Relaxed point defects in Cu2ZnGeS4 (I-42m)

Each is one defect in a periodic cell, named by the atoms that it adds and removes. Nearby atoms may have rearranged, and its site needn't be the most stable one. Unless it was free, the lattice is the bulk crystal's, which may come from another functional.

Nb in place of one Cu atom (Cu11Ge6NbS24Zn6, charge +2, atomic moments summing to 1.6 μB), loosely relaxed in r2SCAN:
48
Lattice="2.6401 -7.9202 -5.3136 2.6401 7.9202 -5.3136 7.9202 -2.6401 5.3136" pbc="T T T"
Cu 5.286 -2.633 -7.96
Nb 5.268 2.632 -7.966
S 6.584 -3.98 -6.687
S 3.992 -1.295 -6.67
S 9.243 -1.284 -6.711
S 6.63 1.199 -6.555
S 3.904 4.069 -6.57
Ge 5.359 -5.328 -5.394
Zn 7.934 -2.648 -5.313
Ge 5.227 -0.092 -5.222
S 4.071 -3.931 -4.051
S 11.766 -1.364 -4.082
S 6.584 -6.548 -3.969
S 9.309 -3.991 -3.981
S 9.267 1.242 -3.952
S 3.993 6.569 -3.95
S 6.568 -1.316 -3.92
S 4.011 1.273 -3.932
S 6.56 4.004 -3.931
Cu 5.275 -7.88 -2.695
Cu 7.934 -5.241 -2.687
Cu 2.632 -0.003 -2.652
Cu 10.538 2.62 -2.693
Cu 5.265 -2.645 -2.604
Cu 10.564 -2.648 -2.645
Cu 7.914 -0.023 -2.629
Cu 5.298 2.634 -2.642
S 9.185 -6.634 -1.387
S 1.353 1.377 -1.385
S 9.201 3.909 -1.381
S 6.644 -3.939 -1.344
S 9.202 -1.369 -1.339
S 3.916 -1.343 -1.342
S 6.643 1.35 -1.349
Ge 7.842 -7.876 -0.097
Zn 10.472 -5.223 -0.062
Zn 0.076 -0.075 -0.104
Ge 7.913 -2.644 0.005
Zn 5.31 -0.008 0.005
Ge 7.93 2.629 -0.012
Zn 5.346 -5.215 0.085
Ge 2.699 -2.584 0.071
Zn 10.48 -0.063 0.091
S 9.194 -3.913 1.359
S 6.649 -1.366 1.351
S 9.201 1.385 1.371
Cu 7.908 0.015 2.637
Cu 5.291 -2.627 2.666

Nb in place of one Cu atom (Cu11Ge6NbS24Zn6, atomic moments summing to 1.5 μB), loosely relaxed in r2SCAN:
48
Lattice="2.6401 -7.9202 -5.3136 2.6401 7.9202 -5.3136 7.9202 -2.6401 5.3136" pbc="T T T"
Cu 5.274 -2.608 -7.946
S 6.61 -3.975 -6.731
S 9.201 -1.279 -6.741
S 3.857 3.908 -6.722
S 3.958 -1.312 -6.649
S 6.649 1.36 -6.643
Ge 5.362 -5.275 -5.388
Zn 7.923 -2.649 -5.324
Ge 5.222 5.341 -5.252
Ge 5.322 -0.085 -5.225
Zn 2.622 2.55 -5.24
S 11.727 -1.401 -4.082
S 6.617 -6.527 -3.995
S 9.309 -4.008 -4.005
S 4.059 -3.908 -4.017
S 9.219 1.24 -3.984
S 6.607 -1.417 -3.862
S 4 1.268 -3.913
S 6.583 4.029 -3.92
S 3.937 6.689 -3.871
Cu 5.291 -7.807 -2.689
Nb 2.617 -5.324 -2.745
Cu 7.948 -5.244 -2.677
Cu 5.319 2.625 -2.678
Cu 10.504 2.6 -2.716
Cu 10.533 -2.677 -2.616
Cu 2.638 -0.019 -2.634
Cu 7.919 -0.049 -2.633
Cu 5.27 -2.678 -2.53
S 9.188 -6.637 -1.369
S 1.365 1.38 -1.375
S 6.663 1.35 -1.357
S 9.227 3.917 -1.373
S 6.666 -3.963 -1.311
S 9.199 -1.385 -1.316
S 3.947 -1.322 -1.329
Ge 7.821 -7.906 -0.093
Zn 0.064 -0.03 -0.064
Zn 10.49 -5.231 -0.038
Ge 7.919 -2.653 0.024
Zn 5.317 -0.004 -0.011
Ge 7.956 2.622 -0.017
Zn 5.291 -5.19 0.09
S 9.188 -3.925 1.385
S 6.658 -1.358 1.36
S 9.234 1.373 1.353
Cu 7.928 0.025 2.645
Cu 5.295 -2.616 2.687

Nb in place of one Cu atom (Cu11Ge6NbS24Zn6, charge -2), loosely relaxed in r2SCAN:
48
Lattice="2.6401 -7.9202 -5.3136 2.6401 7.9202 -5.3136 7.9202 -2.6401 5.3136" pbc="T T T"
Nb 4.856 2.522 -8.268
Cu 5.354 -2.634 -7.936
S 6.533 1.506 -6.984
S 6.824 -3.905 -6.79
S 3.806 4.006 -6.612
S 4.112 -1.344 -6.533
S 9.43 -1.067 -6.499
Zn 8.057 -2.531 -5.372
Ge 5.341 -5.052 -5.333
Ge 5.494 0.019 -5.21
Zn 2.601 2.563 -5.178
S 6.568 -6.592 -4.053
S 9.287 -4.006 -3.995
S 11.904 -1.986 -4.03
S 9 1.36 -4.02
S 6.612 4.034 -3.988
S 4.065 6.556 -3.965
S 3.983 1.261 -3.903
S 3.631 -3.81 -3.841
S 6.612 -1.51 -3.843
Cu 7.81 -5.223 -2.805
Cu 7.91 -0.099 -2.651
Cu 5.386 2.579 -2.722
Cu 10.404 2.586 -2.736
Cu 5.369 -7.915 -2.637
Cu 5.158 -2.686 -2.598
Cu 2.566 0.01 -2.648
Cu 10.549 -2.821 -2.468
S 9.166 -6.447 -1.48
S 6.615 -3.916 -1.387
S 3.865 -1.323 -1.36
S 6.676 1.314 -1.35
S 1.331 1.433 -1.395
S 9.148 3.912 -1.421
S 9.229 -1.399 -1.313
Zn 0.219 -0.146 -0.216
Zn 5.201 -5.222 -0.116
Zn 10.449 -5.152 -0.094
Ge 2.666 -2.639 0.019
Ge 7.858 -2.635 0.007
Zn 5.272 0.01 -0.018
Ge 7.934 2.636 -0.004
Ge 8.197 -7.577 0.298
S 6.611 -1.327 1.342
S 9.104 -3.905 1.366
S 9.217 1.402 1.382
Cu 5.22 -2.506 2.732
Cu 7.861 0.07 2.667

Nb in place of one Cu atom (Cu11Ge6NbS24Zn6, charge -4), loosely relaxed in r2SCAN:
48
Lattice="2.6401 -7.9202 -5.3136 2.6401 7.9202 -5.3136 7.9202 -2.6401 5.3136" pbc="T T T"
Nb 4.738 2.506 -8.301
Cu 5.452 -2.661 -7.947
S 6.494 1.602 -7.033
S 4.169 -1.397 -6.517
S 9.474 -1.063 -6.479
Zn 8.104 -2.588 -5.402
Ge 5.289 5.175 -5.406
Ge 5.415 -4.956 -5.243
Ge 5.598 -0.019 -5.211
S 8.914 1.291 -4.121
S 6.637 -6.578 -4.023
S 9.338 -4.057 -4.014
S 11.88 -2.055 -4.021
S 4.032 1.235 -3.905
S 6.762 4.121 -3.897
S 6.664 -1.652 -3.836
S 4.225 6.579 -3.847
S 3.465 -3.696 -3.709
Cu 10.242 2.615 -2.861
Cu 7.839 -5.197 -2.781
Cu 5.489 2.575 -2.805
Cu 7.91 -0.189 -2.652
Cu 5.124 -2.683 -2.555
Cu 2.605 0.009 -2.591
Cu 5.414 -7.834 -2.55
Cu 10.549 -2.928 -2.415
S 11.156 0.92 -1.637
S 9.193 -6.431 -1.462
S 4.275 3.952 -1.505
S 6.581 -3.971 -1.372
S 6.784 1.321 -1.356
S 9.154 -1.56 -1.272
S 4.021 -1.197 -1.285
S 1.395 1.443 -1.303
S 9.292 3.923 -1.34
Zn 5.102 -5.182 -0.094
Zn 10.455 -5.117 -0.076
Zn 0.379 -0.172 -0.06
Zn 5.37 0.071 0.01
Ge 8.042 2.61 0.001
Ge 7.786 -2.712 0.06
Zn 10.435 -0.248 0.182
Ge 8.18 -7.586 0.274
S 9.091 -3.916 1.428
S 6.669 -1.3 1.394
S 9.286 1.372 1.423
Cu 5.34 -2.488 2.843
Cu 7.936 0.069 2.754

Nb in place of one Cu atom (Cu11Ge6NbS24Zn6, charge -3, atomic moments summing to 0.7 μB), loosely relaxed in r2SCAN:
48
Lattice="2.6401 -7.9202 -5.3136 2.6401 7.9202 -5.3136 7.9202 -2.6401 5.3136" pbc="T T T"
Nb 4.834 2.477 -8.426
Cu 5.373 -2.587 -7.955
S 6.516 1.669 -7.01
S 6.733 -3.922 -6.733
S 4.128 -1.294 -6.535
S 9.454 -1.051 -6.498
Zn 8.061 -2.52 -5.37
Ge 5.363 -5.153 -5.346
Ge 5.212 5.172 -5.325
Ge 5.558 0.063 -5.206
S 11.807 -2.046 -4.056
S 8.936 1.316 -4.111
S 6.592 -6.552 -4.023
S 9.278 -4.032 -4.033
S 3.749 -3.844 -4.007
S 3.98 1.296 -3.89
S 6.625 -1.562 -3.832
S 6.697 4.124 -3.825
S 4.197 6.631 -3.798
Cu 10.276 2.62 -2.858
Cu 7.794 -5.165 -2.771
Cu 5.37 2.653 -2.72
Cu 5.102 -2.679 -2.606
Cu 7.886 -0.114 -2.648
Cu 2.593 -0.009 -2.621
Cu 5.398 -7.79 -2.512
Cu 10.475 -2.894 -2.439
S 11.337 0.959 -1.732
S 9.183 -6.415 -1.519
S 6.562 -3.923 -1.355
S 1.346 1.424 -1.353
S 6.721 1.363 -1.356
S 9.291 3.922 -1.354
S 9.141 -1.483 -1.3
S 3.958 -1.253 -1.298
Zn 10.464 -5.111 -0.131
Zn 5.102 -5.131 -0.035
Ge 7.811 -2.675 0.039
Zn 0.323 -0.19 -0.037
Zn 5.327 0.045 -0.03
Ge 7.999 2.643 -0.009
Zn 10.49 -0.17 0.079
Ge 8.181 -7.568 0.24
S 9.113 -3.921 1.393
S 6.649 -1.298 1.378
S 9.292 1.4 1.361
Cu 7.927 0.101 2.682
Cu 5.335 -2.486 2.844

Nb in place of one Cu atom (Cu11Ge6NbS24Zn6, charge -1, atomic moments summing to 0.8 μB), loosely relaxed in r2SCAN:
48
Lattice="2.6401 -7.9202 -5.3136 2.6401 7.9202 -5.3136 7.9202 -2.6401 5.3136" pbc="T T T"
Nb 4.92 2.416 -8.285
Cu 5.339 -2.612 -7.968
Cu 8.012 -0.023 -7.874
S 3.854 3.943 -6.758
S 6.663 -3.93 -6.682
S 6.52 1.319 -6.732
S 4.054 -1.34 -6.577
S 9.467 -1.083 -6.495
Zn 8.063 -2.502 -5.381
Ge 5.322 -5.213 -5.339
Ge 5.289 0.01 -5.266
Ge 5.282 5.254 -5.332
S 6.529 -6.576 -3.991
S 3.851 -3.97 -3.965
S 9.228 -4.008 -3.994
S 11.849 -2.016 -4.047
S 6.569 -1.3 -3.956
S 9.078 1.381 -4.002
S 4.001 1.322 -3.941
S 6.597 4.056 -3.943
S 4.104 6.557 -3.936
Cu 7.792 -5.214 -2.738
Cu 5.195 -2.623 -2.711
Cu 2.615 0.017 -2.675
Cu 10.453 2.641 -2.747
Cu 5.331 2.664 -2.661
Cu 7.9 -0.007 -2.649
Cu 10.472 -2.806 -2.488
S 9.176 -6.46 -1.485
S 6.572 -3.875 -1.392
S 3.906 -1.324 -1.373
S 1.361 1.42 -1.4
S 9.192 3.914 -1.411
S 9.183 -1.368 -1.344
S 6.644 1.358 -1.328
Zn 10.482 -5.239 -0.068
Zn 0.224 -0.161 -0.149
Zn 5.217 -5.204 -0.025
Ge 7.86 -2.629 -0.005
Zn 5.263 0.014 -0.007
Zn 10.515 -0.007 0.035
Ge 7.931 2.673 -0.006
Ge 8.258 -7.603 0.34
S 9.156 -3.895 1.343
S 6.626 -1.326 1.352
S 9.217 1.409 1.362
Cu 5.249 -2.515 2.749
Cu 7.878 0.065 2.669

Nb in place of one Cu atom (Cu11Ge6NbS24Zn6, charge +1, atomic moments summing to 0.8 μB), loosely relaxed in r2SCAN:
48
Lattice="2.6401 -7.9202 -5.3136 2.6401 7.9202 -5.3136 7.9202 -2.6401 5.3136" pbc="T T T"
Cu 5.278 -2.611 -7.967
Nb 5.259 2.661 -7.966
S 6.601 -3.968 -6.732
S 3.982 -1.289 -6.664
S 9.198 -1.274 -6.738
S 6.619 1.251 -6.607
S 3.872 4.047 -6.614
Ge 5.335 -5.269 -5.401
Zn 7.912 -2.639 -5.336
Ge 5.265 -0.073 -5.238
S 6.578 -6.525 -3.995
S 9.295 -3.98 -3.995
S 4.028 -3.92 -4.014
S 11.785 -1.344 -4.035
S 9.256 1.253 -3.975
S 6.559 4.033 -3.957
S 3.976 6.603 -3.958
S 6.568 -1.336 -3.907
S 4.003 1.277 -3.94
Cu 5.264 -7.85 -2.72
Cu 7.919 -5.228 -2.694
Cu 2.628 -0.005 -2.663
Cu 5.309 2.639 -2.676
Cu 5.252 -2.646 -2.589
Cu 10.552 -2.648 -2.645
Cu 7.917 -0.017 -2.645
S 9.172 -6.618 -1.39
S 1.353 1.379 -1.393
S 6.644 1.36 -1.362
S 9.193 3.932 -1.385
S 6.635 -3.934 -1.34
S 9.198 -1.363 -1.342
S 3.911 -1.327 -1.339
Ge 7.843 -7.907 -0.1
Zn 10.483 -5.233 -0.06
Zn 0.046 -0.027 -0.09
Ge 2.645 -2.582 0.041
Ge 7.906 -2.634 0
Zn 5.298 0.012 -0.002
Ge 7.925 2.645 -0.021
Zn 5.317 -5.225 0.069
Zn 10.487 -0.051 0.084
S 9.185 -3.909 1.348
S 6.64 -1.351 1.344
S 9.195 1.398 1.362
Cu 7.873 -5.284 2.606
Cu 7.904 0.026 2.639
Cu 5.274 -2.607 2.665

Nb in place of one Cu atom (Cu11Ge6NbS24Zn6, charge +3, atomic moments summing to 0.8 μB), relaxed in r2SCAN:
48
Lattice="2.6401 -7.9202 -5.3136 2.6401 7.9202 -5.3136 7.9202 -2.6401 5.3136" pbc="T T T"
Cu 5.295 -2.639 -7.961
Nb 5.259 2.633 -7.959
S 6.581 -3.984 -6.683
S 3.991 -1.31 -6.678
S 9.229 -1.264 -6.714
S 6.574 1.241 -6.536
S 3.949 4.028 -6.545
Ge 5.386 -5.362 -5.408
Zn 7.933 -2.649 -5.317
Ge 5.182 -0.113 -5.203
S 4.02 -3.992 -4.062
S 11.805 -1.298 -4.094
S 6.606 -6.544 -3.957
S 9.349 -3.957 -3.993
S 6.542 -1.34 -3.925
S 9.238 1.24 -3.94
S 4.004 1.273 -3.912
S 6.561 4.009 -3.911
S 3.995 6.578 -3.94
Cu 5.248 -7.829 -2.68
Cu 7.968 -5.212 -2.709
Cu 10.613 -2.613 -2.664
Cu 2.618 -0.012 -2.656
Cu 10.564 2.568 -2.677
Cu 5.222 -2.674 -2.627
Cu 7.887 -0.049 -2.63
Cu 5.304 2.633 -2.633
S 9.185 -6.634 -1.408
S 6.645 -3.942 -1.362
S 1.351 1.379 -1.392
S 9.222 3.897 -1.385
S 9.201 -1.379 -1.349
S 3.922 -1.335 -1.344
S 6.648 1.352 -1.347
Ge 7.814 -7.833 -0.115
Zn 10.44 -5.212 -0.085
Zn 0.096 -0.086 -0.119
Ge 7.91 -2.65 -0.002
Zn 5.33 -0.009 0.009
Ge 7.943 2.623 -0.017
Zn 5.365 -5.173 0.102
Ge 2.732 -2.555 0.094
Zn 10.446 -0.1 0.119
S 6.653 -1.378 1.35
S 9.185 -3.927 1.36
S 9.207 1.388 1.375
Cu 7.907 0.012 2.622
Cu 5.298 -2.624 2.684
